Relaxed surfaces of ZnO (F-43m)

Miller indices refer to the conventional cell with roughly a = 4.6 Å. A slab's termination, or an adsorbate's site, needn't be the most stable one. Unless it was free, the lattice is the bulk crystal's, which may come from another functional.

A (110) slab (5 O and 5 Zn atoms), relaxed in RPBE:
10
Lattice="3.3033 0 0 0 4.6716 0 0 0 20.5466" pbc="T T F"
O 1.652 1.09 6.976
Zn 0 0.201 7.206
Zn 1.652 2.301 8.579
O 0 3.452 8.614
O 1.652 1.132 10.273
Zn 0 4.637 10.273
O 0 3.452 11.932
Zn 1.652 2.301 11.967
Zn 0 0.201 13.341
O 1.652 1.09 13.571

A (110) slab with OH added as an adsorbate (1 H, 11 O and 10 Zn atoms, net moment 0.9 μB), relaxed in RPBE with the first 12 atoms held:
22
Lattice="3.3033 4.6716 0 -3.3033 4.6716 0 0 0 20.5466" pbc="T T F"
O -1.652 5.761 5.726
O 1.652 5.761 5.726
Zn 0 0.201 5.956
Zn 0 4.872 5.956
Zn -1.652 6.973 7.329
Zn 1.652 6.973 7.329
O 0 3.452 7.364
O 0 8.123 7.364
Zn 0 4.637 9.023
O -1.652 5.803 9.023
O 1.652 5.803 9.023
Zn 0 9.308 9.023
Zn 1.652 2.409 10.622
O -0.049 3.461 10.657
O 0.049 8.133 10.657
Zn 1.651 6.881 10.771
O -1.652 5.993 12.202
O 1.651 5.559 12.305
Zn -3.17 4.705 12.364
Zn -0.133 4.705 12.364
H -1.651 2.743 13.217
O -1.651 3.72 13.36

A (110) slab with OH added as an adsorbate (1 H, 11 O and 10 Zn atoms, net moment 1 μB), relaxed in RPBE with the first 12 atoms held:
22
Lattice="3.3033 4.6716 0 -3.3033 4.6716 0 0 0 20.5466" pbc="T T F"
O -1.652 5.761 5.726
O 1.652 5.761 5.726
Zn 0 0.201 5.956
Zn 0 4.872 5.956
Zn -1.652 6.973 7.329
Zn 1.652 6.973 7.329
O 0 3.452 7.364
O 0 8.123 7.364
Zn 0 4.637 9.023
O -1.652 5.803 9.023
O 1.652 5.803 9.023
Zn 0 9.308 9.023
O -0.001 3.449 10.654
Zn -1.65 6.962 10.722
Zn 1.651 6.969 10.713
O 0.002 8.121 10.669
Zn 0.016 0.199 12.071
O 1.613 5.677 12.211
O -1.631 5.739 12.274
Zn -0.021 4.605 12.444
H 0.537 2.625 13.798
O -0.164 3.305 13.862
